Relaxed crystal structures

BiGeC2NH8S4 (P21), relaxed in r2SCAN+rVV10:
{"group": "P2_1", "cell": {"a": 6.665, "b": 6.859, "c": 10.61, "beta": 106.04}, "sites": [["N", "2a", 0.1863, -0.0096, 0.3588], ["H", "2a", -0.0103, 0.1961, 0.41], ["H", "2a", 0.039, 0.452, 0.5388], ["H", "2a", 0.1398, 0.5205, 0.7073], ["H", "2a", 0.1713, 0.8489, 0.3207], ["H", "2a", 0.2194, 0.0806, 0.289], ["H", "2a", 0.366, 0.1393, 0.5254], ["H", "2a", 0.345, 0.884, 0.5461], ["H", "2a", 0.5082, -0.0235, 0.451], ["Bi", "2a", 0.2644, 0.0788, 0.9579], ["Ge", "2a", 0.2833, 0.4995, 0.1567], ["C", "2a", 0.0158, 0.5431, 0.6175], ["C", "2a", 0.3642, 0.9978, 0.4786], ["S", "2a", 0.0709, 0.5393, 0.2798], ["S", "2a", 0.0946, 0.44, 0.9497], ["S", "2a", 0.4807, 0.2379, 0.1982], ["S", "2a", 0.488, 0.7572, 0.17]]}

CH (P-3m1), relaxed in r2SCAN+rVV10:
{"group": "P-3m1", "cell": {"a": 2.525, "c": 4.619}, "sites": [["C", "2d", "1/3", "2/3", 0.0497], ["H", "2d", "1/3", "2/3", 0.289]]}

GeH (P-3m1), relaxed in r2SCAN+rVV10:
{"group": "P-3m1", "cell": {"a": 4.011, "c": 4.921}, "sites": [["Ge", "2d", "1/3", "2/3", 0.0739], ["H", "2d", "1/3", "2/3", 0.3856]]}

C18H5 (P2/m), relaxed in r2SCAN+rVV10:
{"group": "P2/m", "cell": {"a": 4.281, "b": 22.305, "c": 4.207, "beta": 93.27}, "sites": [["C", "2m", 0.1705, 0, 0.055], ["C", "4o", 0.6704, 0.057, 0.0526], ["C", "4o", 0.1684, 0.1131, 0.0647], ["C", "4o", 0.6607, 0.1705, -0.0071], ["C", "4o", 0.1682, 0.2249, 0.0009], ["C", "4o", 0.6667, 0.2799, 0.0016], ["C", "4o", 0.1658, 0.3351, -0.0012], ["C", "4o", 0.6668, 0.39, 0.0004], ["C", "4o", 0.1666, 0.4449, 0.0001], ["C", "2n", 0.6661, 0.5, -0.0002], ["H", "2m", 0.1848, 0, 0.3171], ["H", "4o", 0.6879, 0.0579, 0.3145], ["H", "4o", 0.164, 0.1096, 0.3262]]}

C35H4 (P-1), relaxed in r2SCAN+rVV10:
{"group": "P-1", "cell": {"a": 4.263, "b": 39.582, "c": 5.066, "alpha": 49.95, "beta": 97.85, "gamma": 92.07}, "sites": [["C", "2i", 0.5726, -0.0139, 0.4659], ["C", "2i", 0.0761, 0.0219, -0.5827], ["C", "2i", 0.9296, 0.0477, -0.498], ["C", "2i", 0.5807, 0.0578, -0.6393], ["C", "2i", 0.4256, 0.0876, -0.5992], ["C", "2i", 0.105, 0.0863, -0.5814], ["C", "2i", 0.945, 0.1173, -0.5843], ["C", "2i", 0.6077, 0.1174, -0.5879], ["C", "2i", 0.4564, 0.1465, -0.5645], ["C", "2i", 0.1227, 0.1467, -0.5664], ["C", "2i", 0.9707, 0.1748, -0.5309], ["C", "2i", 0.6387, 0.1746, -0.5291], ["C", "2i", 0.4876, 0.2019, -0.4877], ["C", "2i", 0.1537, 0.202, -0.4885], ["C", "2i", 1.0035, 0.2291, -0.444], ["C", "2i", 0.6703, 0.229, -0.444], ["C", "2i", 0.5197, 0.2562, -0.3994], ["C", "2i", 0.1868, 0.2562, -0.3993], ["C", "2i", 1.0363, 0.2832, -0.3548], ["C", "2i", 0.7028, 0.2832, -0.355], ["C", "2i", 0.5524, 0.3103, -0.3106], ["C", "2i", 0.2192, 0.3103, -0.3106], ["C", "2i", 1.0687, 0.3374, -0.2661], ["C", "2i", 0.7356, 0.3374, -0.2663], ["C", "2i", 0.5851, 0.3645, -0.2218], ["C", "2i", 0.2518, 0.3645, -0.2219], ["C", "2i", 0.1013, 0.3916, -0.1775], ["C", "2i", 0.7681, 0.3916, -0.1776], ["C", "2i", 0.6177, 0.4187, -0.1331], ["C", "2i", 0.2845, 0.4187, -0.1332], ["C", "2i", 0.134, 0.4458, -0.0887], ["C", "2i", 0.8007, 0.4458, -0.0888], ["C", "2i", 0.6503, 0.4729, -0.0444], ["C", "2i", 0.3171, 0.4729, -0.0445], ["C", "2i", 0.1666, 0.5, 0.0001], ["H", "2i", 0.5302, 0.0051, 0.1815], ["H", "2i", 0.9428, 0.0252, -0.2117], ["H", "2i", 1.0332, 0.042, 0.1319], ["H", "2i", 0.5544, 0.0755, -0.9209]]}

C22H3 (P-1), relaxed in r2SCAN+rVV10:
{"group": "P-1", "cell": {"a": 4.265, "b": 27.07, "c": 5.079, "alpha": 45.79, "beta": 98.77, "gamma": 90}, "sites": [["C", "2i", 0.1786, -0.0069, 0.0613], ["C", "2i", 0.6698, 0.0434, 0.0281], ["C", "2i", 0.3123, 0.0608, -0.125], ["C", "2i", 0.1436, 0.106, -0.1013], ["C", "2i", 0.8241, 0.1037, -0.082], ["C", "2i", 0.6482, 0.1526, -0.1142], ["C", "2i", 0.3106, 0.1531, -0.1184], ["C", "2i", 0.145, 0.199, -0.1227], ["C", "2i", 0.8112, 0.1993, -0.1246], ["C", "2i", 0.6455, 0.2436, -0.1154], ["C", "2i", 0.3138, 0.2433, -0.1135], ["C", "2i", 0.1496, 0.2865, -0.0974], ["C", "2i", 0.8156, 0.2866, -0.0983], ["C", "2i", 0.6526, 0.3292, -0.0787], ["C", "2i", 0.3193, 0.3292, -0.0787], ["C", "2i", 0.1558, 0.372, -0.0589], ["C", "2i", 0.8232, 0.372, -0.0589], ["C", "2i", 0.6597, 0.4146, -0.0391], ["C", "2i", 0.3263, 0.4146, -0.0393], ["C", "2i", 0.1632, 0.4573, -0.0196], ["C", "2i", 0.8298, 0.4573, -0.0196], ["C", "2i", 0.6664, 0.5, 0.0001], ["H", "2i", 0.2399, -0.0417, 0.3679], ["H", "2i", 0.7065, 0.0048, 0.3378], ["H", "2i", 0.2753, 0.0918, -0.427]]}

C22H3 (P-1), no spin, relaxed in r2SCAN+rVV10:
{"group": "P-1", "cell": {"a": 4.265, "b": 27.114, "c": 6.225, "alpha": 37.88, "beta": 103.42, "gamma": 89.99}, "sites": [["C", "2i", 0.1885, -0.0105, 0.0618], ["C", "2i", 0.6814, 0.0378, 0.0491], ["C", "2i", 0.2992, 0.0645, -0.1064], ["C", "2i", 0.1392, 0.1051, -0.0668], ["C", "2i", 0.8229, 0.1017, -0.047], ["C", "2i", 0.6444, 0.151, -0.0725], ["C", "2i", 0.3063, 0.1516, -0.0762], ["C", "2i", 0.1402, 0.1976, -0.0804], ["C", "2i", 0.8056, 0.1981, -0.0831], ["C", "2i", 0.6403, 0.2426, -0.0776], ["C", "2i", 0.3091, 0.2422, -0.0751], ["C", "2i", 0.1457, 0.2854, -0.064], ["C", "2i", 0.8116, 0.2856, -0.0648], ["C", "2i", 0.65, 0.3281, -0.0501], ["C", "2i", 0.3167, 0.3281, -0.0502], ["C", "2i", 0.1541, 0.371, -0.0368], ["C", "2i", 0.8215, 0.3709, -0.0366], ["C", "2i", 0.6587, 0.4139, -0.0241], ["C", "2i", 0.3252, 0.4139, -0.0242], ["C", "2i", 0.1626, 0.4569, -0.0121], ["C", "2i", 0.8293, 0.4569, -0.012], ["C", "2i", 0.6663, 0.5, -0.0001], ["H", "2i", 0.2997, -0.0634, 0.3716], ["H", "2i", 0.7674, -0.0184, 0.3603], ["H", "2i", 0.2143, 0.1136, -0.4128]]}

C22H3 (P-1), relaxed in r2SCAN+rVV10:
{"group": "P-1", "cell": {"a": 4.265, "b": 27.114, "c": 6.225, "alpha": 37.88, "beta": 103.42, "gamma": 89.99}, "sites": [["C", "2i", 0.1885, -0.0105, 0.0618], ["C", "2i", 0.6814, 0.0378, 0.0491], ["C", "2i", 0.2992, 0.0645, -0.1064], ["C", "2i", 0.1392, 0.1051, -0.0668], ["C", "2i", 0.8229, 0.1017, -0.047], ["C", "2i", 0.6444, 0.151, -0.0725], ["C", "2i", 0.3063, 0.1516, -0.0763], ["C", "2i", 0.1402, 0.1976, -0.0804], ["C", "2i", 0.8056, 0.1981, -0.0831], ["C", "2i", 0.6403, 0.2426, -0.0776], ["C", "2i", 0.309, 0.2422, -0.0751], ["C", "2i", 0.1457, 0.2854, -0.064], ["C", "2i", 0.8116, 0.2856, -0.0648], ["C", "2i", 0.65, 0.3281, -0.0501], ["C", "2i", 0.3167, 0.3281, -0.0502], ["C", "2i", 0.1541, 0.371, -0.0368], ["C", "2i", 0.8215, 0.3709, -0.0366], ["C", "2i", 0.6587, 0.4139, -0.0241], ["C", "2i", 0.3252, 0.4139, -0.0242], ["C", "2i", 0.1626, 0.4569, -0.0121], ["C", "2i", 0.8293, 0.4569, -0.012], ["C", "2i", 0.6663, 0.5, -0.0001], ["H", "2i", 0.2997, -0.0634, 0.3716], ["H", "2i", 0.7674, -0.0184, 0.3603], ["H", "2i", 0.2143, 0.1136, -0.4128]]}

C29H4 (P-1), relaxed in r2SCAN+rVV10:
{"group": "P-1", "cell": {"a": 4.265, "b": 35.757, "c": 6.073, "alpha": 37.85, "beta": 76.8, "gamma": 86.58}, "sites": [["C", "2i", 0.3973, 0.0129, 0.042], ["C", "2i", 0.0959, 0.0281, -0.0845], ["C", "2i", 0.8842, 0.0511, 0.0153], ["C", "2i", 0.596, 0.0698, -0.1391], ["C", "2i", 0.397, 0.1027, -0.1112], ["C", "2i", 0.0684, 0.1001, -0.0902], ["C", "2i", 0.8904, 0.1386, -0.1248], ["C", "2i", 0.5545, 0.139, -0.1286], ["C", "2i", 0.3751, 0.1747, -0.1384], ["C", "2i", 0.0427, 0.1752, -0.1424], ["C", "2i", 0.8577, 0.2095, -0.1406], ["C", "2i", 0.5244, 0.209, -0.1364], ["C", "2i", 0.3369, 0.2416, -0.1237], ["C", "2i", 1.0035, 0.2419, -0.1254], ["C", "2i", 0.8152, 0.2738, -0.1078], ["C", "2i", 0.482, 0.2738, -0.1079], ["C", "2i", 0.2935, 0.3061, -0.0916], ["C", "2i", 0.9607, 0.306, -0.0914], ["C", "2i", 0.7725, 0.3383, -0.0759], ["C", "2i", 0.4392, 0.3384, -0.0761], ["C", "2i", 0.2513, 0.3707, -0.0609], ["C", "2i", 0.9181, 0.3707, -0.0609], ["C", "2i", 0.73, 0.403, -0.0457], ["C", "2i", 0.3971, 0.403, -0.0458], ["C", "2i", 0.209, 0.4354, -0.0305], ["C", "2i", 0.8758, 0.4354, -0.0306], ["C", "2i", 0.6878, 0.4677, -0.0153], ["C", "2i", 0.3546, 0.4677, -0.0154], ["C", "2i", 0.1665, 0.5, 0], ["H", "2i", 0.3187, -0.0236, 0.349], ["H", "2i", 0.1737, 0.0658, -0.3925], ["H", "2i", 0.7841, 0.011, 0.3252], ["H", "2i", 0.6968, 0.1038, -0.4419]]}

C29H4 (P-1), relaxed in r2SCAN:
{"group": "P-1", "cell": {"a": 4.267, "b": 35.777, "c": 6.225, "alpha": 39.01, "beta": 77.12, "gamma": 86.58}, "sites": [["C", "2i", 0.3977, 0.013, 0.0408], ["C", "2i", 0.0941, 0.0275, -0.0784], ["C", "2i", 0.8829, 0.0506, 0.0191], ["C", "2i", 0.5928, 0.0687, -0.1278], ["C", "2i", 0.3929, 0.101, -0.0969], ["C", "2i", 0.0647, 0.0986, -0.077], ["C", "2i", 0.8857, 0.1366, -0.1079], ["C", "2i", 0.5498, 0.137, -0.1115], ["C", "2i", 0.3705, 0.1727, -0.1217], ["C", "2i", 0.0379, 0.1732, -0.1252], ["C", "2i", 0.8538, 0.208, -0.1271], ["C", "2i", 0.5208, 0.2075, -0.1237], ["C", "2i", 0.3347, 0.2409, -0.1165], ["C", "2i", 0.0012, 0.2411, -0.1177], ["C", "2i", 0.814, 0.2735, -0.1041], ["C", "2i", 0.4808, 0.2735, -0.1042], ["C", "2i", 0.2927, 0.306, -0.0895], ["C", "2i", 0.96, 0.3059, -0.0892], ["C", "2i", 0.7719, 0.3382, -0.0742], ["C", "2i", 0.4385, 0.3383, -0.0743], ["C", "2i", 0.2508, 0.3706, -0.0592], ["C", "2i", 0.9175, 0.3706, -0.0592], ["C", "2i", 0.7295, 0.4029, -0.0443], ["C", "2i", 0.3967, 0.4029, -0.0443], ["C", "2i", 0.2087, 0.4353, -0.0295], ["C", "2i", 0.8754, 0.4353, -0.0295], ["C", "2i", 0.6877, 0.4676, -0.0148], ["C", "2i", 0.3544, 0.4676, -0.0148], ["C", "2i", 0.1664, 0.5, 0], ["H", "2i", 0.3237, -0.0218, 0.3313], ["H", "2i", 0.1671, 0.0637, -0.37], ["H", "2i", 0.7867, 0.0121, 0.312], ["H", "2i", 0.6892, 0.1013, -0.4151]]}

C29H4 (P-3m1), relaxed in r2SCAN+rVV10:
{"group": "P-3m1", "cell": {"a": 2.462, "c": 102.119}, "sites": [["C", "2d", "1/3", "2/3", 0.025], ["C", "2d", "1/3", "2/3", 0.0705], ["C", "2d", "1/3", "2/3", 0.9795], ["C", "2d", "1/3", "2/3", 0.9341], ["C", "2c", 0, 0, 0.1072], ["C", "2d", "1/3", "2/3", 0.8928], ["C", "2c", 0, 0, 0.14], ["C", "2d", "1/3", "2/3", 0.14], ["C", "2d", "1/3", "2/3", 0.1727], ["C", "2d", "1/3", "2/3", 0.8273], ["C", "2c", 0, 0, 0.2054], ["C", "2d", "1/3", "2/3", 0.2054], ["C", "2d", "1/3", "2/3", 0.2381], ["C", "2d", "1/3", "2/3", 0.7619], ["C", "2c", 0, 0, 0.2709], ["C", "2d", "1/3", "2/3", 0.2709], ["C", "2d", "1/3", "2/3", 0.3036], ["C", "2d", "1/3", "2/3", 0.6964], ["C", "2c", 0, 0, 0.3363], ["C", "2d", "1/3", "2/3", 0.3363], ["C", "2d", "1/3", "2/3", 0.3691], ["C", "2d", "1/3", "2/3", 0.6309], ["C", "2c", 0, 0, 0.4018], ["C", "2d", "1/3", "2/3", 0.4018], ["C", "2d", "1/3", "2/3", 0.4345], ["C", "2d", "1/3", "2/3", 0.5655], ["C", "2c", 0, 0, 0.4673], ["C", "2d", "1/3", "2/3", 0.4673], ["C", "2d", "1/3", "2/3", 0.5], ["H", "2d", "1/3", "2/3", 0.0359], ["H", "2d", "1/3", "2/3", 0.0813], ["H", "2d", "1/3", "2/3", 0.9904], ["H", "2d", "1/3", "2/3", 0.9449]]}

C29H4 (P-1), relaxed in r2SCAN+rVV10:
{"group": "P-1", "cell": {"a": 4.266, "b": 35.794, "c": 7.119, "alpha": 29.91, "beta": 84.45, "gamma": 86.58}, "sites": [["C", "2i", 0.4045, 0.0092, 0.0521], ["C", "2i", 0.0796, 0.0303, -0.0755], ["C", "2i", 0.8848, 0.0457, 0.0426], ["C", "2i", 0.5685, 0.0716, -0.1145], ["C", "2i", 0.3733, 0.1009, -0.074], ["C", "2i", 0.0485, 0.0973, -0.0524], ["C", "2i", 0.8639, 0.1361, -0.0811], ["C", "2i", 0.5273, 0.1368, -0.0851], ["C", "2i", 0.346, 0.1725, -0.0931], ["C", "2i", 0.0129, 0.1731, -0.0967], ["C", "2i", 0.8287, 0.2079, -0.0984], ["C", "2i", 0.4961, 0.2073, -0.0949], ["C", "2i", 0.3115, 0.2404, -0.0875], ["C", "2i", 0.9776, 0.2406, -0.0886], ["C", "2i", 0.7929, 0.2725, -0.0747], ["C", "2i", 0.4597, 0.2725, -0.0748], ["C", "2i", 0.2744, 0.3045, -0.0613], ["C", "2i", 0.9416, 0.3045, -0.0609], ["C", "2i", 0.7566, 0.3369, -0.0497], ["C", "2i", 0.4232, 0.3369, -0.0498], ["C", "2i", 0.2385, 0.3695, -0.0398], ["C", "2i", 0.9053, 0.3695, -0.0398], ["C", "2i", 0.7205, 0.4022, -0.0305], ["C", "2i", 0.3875, 0.4022, -0.0303], ["C", "2i", 0.2027, 0.4349, -0.0207], ["C", "2i", 0.8693, 0.4349, -0.0206], ["C", "2i", 0.6847, 0.4674, -0.0104], ["C", "2i", 0.3514, 0.4674, -0.0104], ["C", "2i", 0.1665, 0.5, -0.0001], ["H", "2i", 0.3836, -0.0414, 0.3625], ["H", "2i", 0.1004, 0.0824, -0.3866], ["H", "2i", 0.8421, -0.0081, 0.3542], ["H", "2i", 0.6141, 0.1196, -0.4215]]}
